Relaxed surfaces of TiAl3 (I4/mmm)

Miller indices refer to the conventional cell with roughly a = 3.8 Å, c = 8.6 Å. A slab's termination, or an adsorbate's site, needn't be the most stable one. Unless it was free, the lattice is the bulk crystal's, which may come from another functional.

A (112) slab with CO added as an adsorbate (Al12COTi4), relaxed in RPBE with the first 8 atoms held:
18
Lattice="5.1319 0 0 0 5.4784 0 0 0 21.6491" pbc="T T F"
Al 0.136 2.739 5.966
Al 2.58 1.322 6.089
Al 2.58 4.156 6.089
Ti 5.098 0 6.21
Ti 3.688 2.739 8.326
Al 1.096 1.368 8.404
Al 1.096 4.111 8.404
Al 3.625 0 8.474
Al 4.782 1.368 10.741
Al 2.253 2.741 10.668
Al 4.782 4.115 10.741
Ti 2.187 0.002 10.834
Ti 0.805 2.743 12.953
Al 3.322 1.42 13.055
Al 3.321 4.062 13.053
Al 0.602 0.003 13.207
C 1.012 2.767 15.034
O 1.115 2.78 16.192

A (112) slab with CO added as an adsorbate (Al12COTi4), relaxed in RPBE with the first 8 atoms held:
18
Lattice="5.1319 0 0 0 5.4784 0 0 0 21.6491" pbc="T T F"
Al 0.136 2.739 5.966
Al 2.58 1.322 6.089
Al 2.58 4.156 6.089
Ti 5.098 0 6.21
Ti 3.688 2.739 8.326
Al 1.096 1.368 8.404
Al 1.096 4.111 8.404
Al 3.625 0 8.474
Al 2.232 2.742 10.703
Al 4.779 4.113 10.705
Ti 2.187 0.006 10.811
Al 4.768 1.36 10.755
Al 3.356 4.132 12.998
Al 3.238 1.403 13.061
Ti 0.754 2.748 13.056
Al 0.663 5.467 13.251
C 1.534 1.38 14.481
O 1.102 2.4 15.093
